Relaxed structures: Cmcm YGe3(010) on P63/mmc Ru(10-10)

3 cells of YGe3(010) on 4 of Ru(10-10), with [101] along [1-210]; the film is strained by +2.4% and −3.5% in the plane and +0.6% along its normal. The learned potential PET-MAD placed the film on the substrate, for up to three pairs of terminations. DFT then relaxed up to 6 Å on each side of the interface, with the rest of the substrate held and the rest of the film rigid, and the same atoms of each slab alone.

The interface (36 Ge, 40 Ru and 12 Y atoms), relaxed in r2SCAN+rVV10:
88
Lattice="-5.3983 0 0 -2.6992 -8.5338 0 0 0 44.8" pbc="T T F"
Ru -5.397 -5.338 7.117
Ru -2.698 -5.338 7.117
Ru -5.397 -1.071 7.117
Ru -2.698 -1.071 7.117
Ru -6.746 -7.471 7.779
Ru -4.047 -7.471 7.779
Ru -4.047 -3.204 7.779
Ru -1.348 -3.204 7.779
Ru -6.749 -5.335 9.302
Ru -4.05 -5.335 9.302
Ru -4.05 -1.068 9.302
Ru -1.35 -1.068 9.302
Ru -5.399 -7.469 10.072
Ru -2.699 -7.469 10.072
Ru -5.399 -3.202 10.072
Ru -2.699 -3.202 10.072
Ru -5.399 -5.334 11.656
Ru -2.7 -5.334 11.656
Ru -5.399 -1.067 11.656
Ru -2.7 -1.067 11.656
Ru -6.747 -7.472 12.419
Ru -4.05 -7.478 12.427
Ru -4.05 -3.197 12.419
Ru -1.349 -3.191 12.427
Ru -6.75 -5.331 13.969
Ru -4.051 -5.337 13.969
Ru -4.049 -1.067 14.014
Ru -1.35 -1.067 14.035
Ru -5.407 -7.479 14.745
Ru -2.687 -7.479 14.743
Ru -5.39 -3.189 14.745
Ru -2.711 -3.189 14.743
Ru -5.399 -5.334 16.241
Ru -2.7 -5.334 16.237
Ru -5.39 -1.066 16.351
Ru -2.707 -1.068 16.351
Ru -4.05 -7.423 17.019
Ru -1.348 -3.245 17.02
Ru -6.75 -7.42 17.068
Ru -4.047 -3.247 17.067
Ge -4.077 -5.404 18.523
Ge -6.78 -5.263 18.523
Ge -2.722 -8.368 18.886
Ge -5.364 -8.31 18.923
Ge -5.425 -2.359 18.922
Ge -2.669 -2.297 18.886
Y -6.736 -6.766 21.13
Y -4.021 -3.9 21.128
Y -1.335 -1.066 21.244
Ge -4.04 -6.736 22.135
Ge -1.319 -3.93 22.134
Ge -4.033 -1.065 22.17
Ge -5.381 -8.177 23.714
Ge -2.682 -5.333 23.714
Ge -5.381 -2.488 23.714
Y -2.681 -8.179 24.717
Y -5.381 -5.334 24.717
Y -2.681 -2.49 24.717
Ge -6.732 -6.752 27.002
Ge -4.031 -6.754 26.974
Ge -4.033 -3.908 27.002
Ge -1.332 -3.91 26.974
Ge -4.031 -1.065 26.974
Ge -1.333 -1.063 27.002
Ge -4.03 -6.757 29.444
Ge -1.331 -3.913 29.444
Ge -4.03 -1.068 29.444
Ge -6.729 -6.76 29.472
Ge -4.03 -3.915 29.472
Ge -1.33 -1.071 29.472
Y -5.38 -8.179 31.729
Y -2.681 -5.335 31.729
Y -5.38 -2.49 31.729
Ge -2.68 -8.179 32.728
Ge -5.38 -5.334 32.728
Ge -2.68 -2.489 32.728
Ge -6.725 -6.758 34.306
Ge -4.026 -3.913 34.306
Ge -1.327 -1.068 34.306
Y -4.027 -6.761 35.254
Y -1.328 -3.916 35.254
Y -4.027 -1.071 35.254
Ge -5.37 -8.187 37.723
Ge -2.674 -8.176 37.712
Ge -5.373 -5.331 37.712
Ge -2.671 -5.342 37.723
Ge -5.37 -2.498 37.723
Ge -2.674 -2.486 37.712

The strained slab of Cmcm YGe3(010) alone (36 Ge and 12 Y atoms), relaxed in r2SCAN+rVV10:
48
Lattice="-5.3983 0 0 -2.6992 -8.5338 0 0 0 33.6" pbc="T T F"
Ge -8.04 -8.367 7.073
Ge -2.775 -2.333 7.053
Ge -5.105 -2.198 7.974
Ge -3.032 -0.01 8.057
Ge -4.004 -6.661 8.405
Ge -1.397 -4.031 8.394
Y -6.737 -6.709 9.976
Y -4.035 -3.932 9.976
Y -1.308 -1.061 10.086
Ge -4.011 -1.058 10.871
Ge -4.048 -6.75 11.043
Ge -1.321 -3.897 11.046
Ge -5.378 -8.171 12.532
Ge -2.679 -5.327 12.532
Ge -5.379 -2.482 12.532
Y -2.679 -8.173 13.534
Y -5.378 -5.329 13.534
Y -2.679 -2.484 13.534
Ge -6.73 -6.746 15.819
Ge -4.029 -6.748 15.791
Ge -4.03 -3.902 15.819
Ge -1.329 -3.904 15.791
Ge -4.029 -1.059 15.791
Ge -1.331 -1.057 15.819
Ge -6.727 -6.754 18.29
Ge -4.028 -6.751 18.262
Ge -4.027 -3.909 18.29
Ge -1.329 -3.907 18.262
Ge -4.028 -1.062 18.262
Ge -1.328 -1.065 18.29
Y -5.378 -8.174 20.547
Y -2.678 -5.329 20.547
Y -5.378 -2.484 20.547
Ge -2.678 -8.173 21.546
Ge -5.377 -5.328 21.546
Ge -2.678 -2.484 21.546
Ge -6.723 -6.752 23.124
Ge -4.024 -3.907 23.124
Ge -1.325 -1.062 23.124
Y -4.025 -6.755 24.072
Y -1.326 -3.91 24.072
Y -4.025 -1.066 24.072
Ge -5.368 -8.181 26.541
Ge -2.671 -8.17 26.53
Ge -5.371 -5.325 26.53
Ge -2.669 -5.337 26.541
Ge -5.368 -2.492 26.541
Ge -2.671 -2.481 26.53

The interface (36 Ge, 40 Ru and 12 Y atoms), relaxed in r2SCAN+rVV10:
88
Lattice="-5.3983 0 0 -2.6992 -8.5338 0 0 0 44.8" pbc="T T F"
Ru -5.397 -5.338 7.286
Ru -2.698 -5.338 7.286
Ru -5.397 -1.071 7.286
Ru -2.698 -1.071 7.286
Ru -6.746 -7.471 7.948
Ru -4.047 -7.471 7.948
Ru -4.047 -3.204 7.948
Ru -1.348 -3.204 7.948
Ru -6.749 -5.335 9.472
Ru -4.05 -5.335 9.472
Ru -4.05 -1.068 9.472
Ru -1.35 -1.068 9.472
Ru -5.399 -7.469 10.241
Ru -2.699 -7.469 10.241
Ru -5.399 -3.202 10.241
Ru -2.699 -3.202 10.241
Ru -5.399 -5.334 11.826
Ru -2.7 -5.334 11.826
Ru -5.399 -1.067 11.826
Ru -2.7 -1.067 11.826
Ru -6.748 -7.461 12.597
Ru -4.048 -7.46 12.596
Ru -4.048 -3.208 12.597
Ru -1.349 -3.208 12.597
Ru -4.061 -1.067 14.141
Ru -1.364 -1.066 14.141
Ru -6.748 -5.333 14.198
Ru -4.049 -5.333 14.204
Ru -5.401 -7.458 14.913
Ru -2.698 -7.458 14.914
Ru -5.394 -3.208 14.914
Ru -2.69 -3.211 14.914
Ru -5.397 -1.066 16.382
Ru -2.697 -1.068 16.378
Ru -5.388 -5.335 16.497
Ru -2.691 -5.336 16.505
Ru -6.745 -7.534 17.257
Ru -4.051 -7.542 17.252
Ru -4.049 -3.127 17.25
Ru -1.346 -3.132 17.257
Ge -4.321 -1.069 18.696
Ge -1.626 -1.067 18.701
Ge -5.377 -6.558 19.043
Ge -2.686 -6.585 19.048
Ge -2.68 -4.098 19.04
Ge -5.37 -4.097 19.052
Ge -4.966 -1.145 21.217
Ge -2.265 -0.954 21.242
Ge -5.144 -6.917 21.446
Ge -2.457 -6.693 21.482
Ge -2.47 -3.938 21.464
Ge -5.123 -3.714 21.459
Y -6.584 -8.178 23.664
Y -3.885 -5.334 23.664
Y -1.186 -2.489 23.664
Ge -3.884 -8.178 24.663
Ge -6.584 -5.333 24.663
Ge -3.885 -2.488 24.663
Ge -2.536 -6.754 26.239
Ge -5.235 -3.909 26.239
Ge -2.536 -1.065 26.239
Y -5.235 -6.756 27.242
Y -2.536 -3.911 27.242
Y -5.235 -1.067 27.242
Ge -6.586 -8.174 29.527
Ge -3.885 -8.176 29.499
Ge -6.585 -5.331 29.499
Ge -3.887 -5.329 29.527
Ge -3.885 -2.486 29.499
Ge -1.188 -2.484 29.527
Ge -6.583 -8.181 31.997
Ge -3.885 -8.178 31.97
Ge -6.584 -5.334 31.97
Ge -3.884 -5.337 31.997
Ge -3.885 -2.489 31.97
Ge -1.185 -2.492 31.997
Y -2.534 -6.757 34.232
Y -5.233 -3.913 34.232
Y -2.534 -1.068 34.232
Ge -5.233 -6.755 35.225
Ge -2.534 -3.91 35.225
Ge -5.233 -1.066 35.225
Ge -6.584 -8.18 36.911
Ge -3.885 -5.335 36.911
Ge -1.186 -2.491 36.911
Y -3.884 -8.179 37.508
Y -6.583 -5.335 37.508
Y -3.884 -2.49 37.508

The strained slab of Cmcm YGe3(010) alone (36 Ge and 12 Y atoms), relaxed in r2SCAN+rVV10:
48
Lattice="-5.3983 0 0 -2.6992 -8.5338 0 0 0 32" pbc="T T F"
Ge -5.261 -6.756 6.659
Ge -2.562 -6.748 6.713
Ge -5.261 -3.904 6.713
Ge -2.561 -3.911 6.659
Ge -5.261 -1.067 6.659
Ge -2.562 -1.059 6.713
Ge -5.259 -6.746 9.14
Ge -2.559 -3.902 9.14
Ge -5.259 -1.057 9.14
Ge -2.559 -6.76 9.194
Ge -5.258 -3.916 9.193
Ge -2.559 -1.071 9.193
Y -6.599 -8.175 11.468
Y -3.9 -5.33 11.468
Y -1.201 -2.485 11.468
Ge -3.9 -8.174 12.467
Ge -6.599 -5.329 12.467
Ge -3.9 -2.485 12.467
Ge -2.551 -6.75 14.043
Ge -5.251 -3.906 14.043
Ge -2.551 -1.061 14.043
Y -5.25 -6.752 15.045
Y -2.551 -3.907 15.045
Y -5.25 -1.063 15.045
Ge -6.602 -8.17 17.331
Ge -3.901 -8.172 17.302
Ge -6.6 -5.327 17.302
Ge -3.902 -5.325 17.331
Ge -3.901 -2.483 17.302
Ge -1.203 -2.481 17.331
Ge -6.599 -8.177 19.801
Ge -3.9 -8.175 19.773
Ge -6.599 -5.33 19.773
Ge -3.9 -5.333 19.801
Ge -3.9 -2.486 19.773
Ge -1.2 -2.488 19.801
Y -2.549 -6.754 22.036
Y -5.248 -3.909 22.036
Y -2.549 -1.064 22.036
Ge -5.248 -6.751 23.029
Ge -2.549 -3.907 23.029
Ge -5.248 -1.062 23.029
Ge -6.599 -8.176 24.715
Ge -3.9 -5.332 24.715
Ge -1.201 -2.487 24.715
Y -3.899 -8.175 25.312
Y -6.598 -5.331 25.312
Y -3.899 -2.486 25.312

The interface (36 Ge, 40 Ru and 12 Y atoms), relaxed in r2SCAN+rVV10:
88
Lattice="-5.3983 0 0 -2.6992 -8.5338 0 0 0 44.8" pbc="T T F"
Ru -5.397 -5.338 6.985
Ru -2.698 -5.338 6.985
Ru -5.397 -1.071 6.985
Ru -2.698 -1.071 6.985
Ru -6.746 -7.471 7.646
Ru -4.047 -7.471 7.646
Ru -4.047 -3.204 7.646
Ru -1.348 -3.204 7.646
Ru -6.749 -5.335 9.17
Ru -4.05 -5.335 9.17
Ru -4.05 -1.068 9.17
Ru -1.35 -1.068 9.17
Ru -5.399 -7.469 9.939
Ru -2.699 -7.469 9.939
Ru -5.399 -3.202 9.939
Ru -2.699 -3.202 9.939
Ru -5.399 -5.334 11.524
Ru -2.7 -5.334 11.524
Ru -5.399 -1.067 11.524
Ru -2.7 -1.067 11.524
Ru -6.746 -7.465 12.288
Ru -4.049 -7.465 12.27
Ru -4.05 -3.202 12.287
Ru -1.35 -3.204 12.269
Ru -1.351 -1.064 13.845
Ru -6.741 -5.329 13.897
Ru -4.051 -5.341 13.895
Ru -4.047 -1.062 13.867
Ru -5.377 -7.461 14.624
Ru -2.716 -7.46 14.613
Ru -5.422 -3.203 14.601
Ru -2.674 -3.208 14.6
Ru -5.496 -1.068 16.136
Ru -2.592 -1.075 16.136
Ru -5.409 -5.319 16.184
Ru -2.684 -5.323 16.196
Ru -4.051 -3.02 16.735
Ru -6.743 -7.679 16.772
Ru -4.036 -7.284 17.046
Ru -1.357 -3.339 17.104
Y -1.329 -0.955 18.934
Y -6.699 -6.437 19.049
Y -4.049 -3.949 19.114
Ge -4.004 -6.727 19.837
Ge -1.348 -3.691 19.85
Ge -4.024 -0.923 19.843
Ge -5.375 -8.055 21.45
Ge -2.673 -5.204 21.497
Ge -5.383 -2.331 21.462
Y -2.673 -8.043 22.44
Y -2.68 -2.349 22.444
Y -5.373 -5.199 22.45
Ge -6.726 -6.616 24.714
Ge -4.025 -6.618 24.686
Ge -4.027 -3.771 24.714
Ge -1.326 -3.773 24.686
Ge -4.025 -0.929 24.686
Ge -1.328 -0.927 24.714
Ge -6.723 -6.624 27.184
Ge -4.025 -6.621 27.157
Ge -4.024 -3.779 27.184
Ge -1.325 -3.776 27.157
Ge -4.025 -0.932 27.157
Ge -1.325 -0.934 27.184
Y -5.374 -8.043 29.441
Y -2.675 -5.199 29.441
Y -5.374 -2.354 29.441
Ge -2.675 -8.043 30.44
Ge -5.374 -5.198 30.44
Ge -2.675 -2.353 30.44
Ge -6.725 -6.619 32.016
Ge -4.026 -3.774 32.016
Ge -1.327 -0.93 32.016
Y -4.026 -6.621 33.019
Y -1.326 -3.776 33.019
Y -4.026 -0.931 33.019
Ge -2.681 -8.051 35.294
Ge -5.383 -8.026 35.32
Ge -5.381 -5.206 35.294
Ge -2.684 -5.181 35.32
Ge -2.681 -2.361 35.294
Ge -5.383 -2.337 35.32
Ge -5.367 -8.058 37.81
Ge -2.665 -8.053 37.79
Ge -5.364 -5.209 37.79
Ge -2.668 -5.214 37.81
Ge -5.367 -2.369 37.81
Ge -2.665 -2.364 37.79

The strained slab of Cmcm YGe3(010) alone (36 Ge and 12 Y atoms), relaxed in r2SCAN+rVV10:
48
Lattice="-5.3983 0 0 -2.6992 -8.5338 0 0 0 32" pbc="T T F"
Y -6.703 -6.607 6.661
Y -4.004 -3.763 6.661
Y -1.305 -0.918 6.661
Ge -4.004 -6.607 7.314
Ge -1.305 -3.762 7.314
Ge -4.004 -0.918 7.314
Ge -5.353 -8.03 8.972
Ge -2.654 -5.185 8.973
Ge -5.353 -2.341 8.972
Y -2.654 -8.03 9.958
Y -5.354 -5.185 9.958
Y -2.654 -2.341 9.958
Ge -6.705 -6.605 12.221
Ge -4.004 -6.607 12.193
Ge -4.006 -3.761 12.221
Ge -1.305 -3.763 12.193
Ge -4.004 -0.918 12.193
Ge -1.307 -0.916 12.221
Ge -6.702 -6.613 14.691
Ge -4.003 -6.61 14.664
Ge -4.003 -3.768 14.691
Ge -1.304 -3.766 14.664
Ge -4.003 -0.921 14.664
Ge -1.304 -0.924 14.691
Y -5.353 -8.033 16.948
Y -2.654 -5.188 16.948
Y -5.353 -2.343 16.948
Ge -2.654 -8.032 17.947
Ge -5.353 -5.187 17.947
Ge -2.654 -2.342 17.947
Ge -6.704 -6.608 19.523
Ge -4.004 -3.763 19.523
Ge -1.305 -0.919 19.523
Y -4.004 -6.61 20.526
Y -1.305 -3.765 20.526
Y -4.004 -0.921 20.526
Ge -5.362 -8.015 22.826
Ge -2.66 -8.04 22.8
Ge -5.359 -5.195 22.8
Ge -2.662 -5.171 22.826
Ge -2.66 -2.351 22.8
Ge -5.362 -2.326 22.826
Ge -5.346 -8.048 25.317
Ge -2.644 -8.043 25.297
Ge -5.343 -5.198 25.297
Ge -2.646 -5.203 25.317
Ge -5.346 -2.358 25.317
Ge -2.644 -2.353 25.297
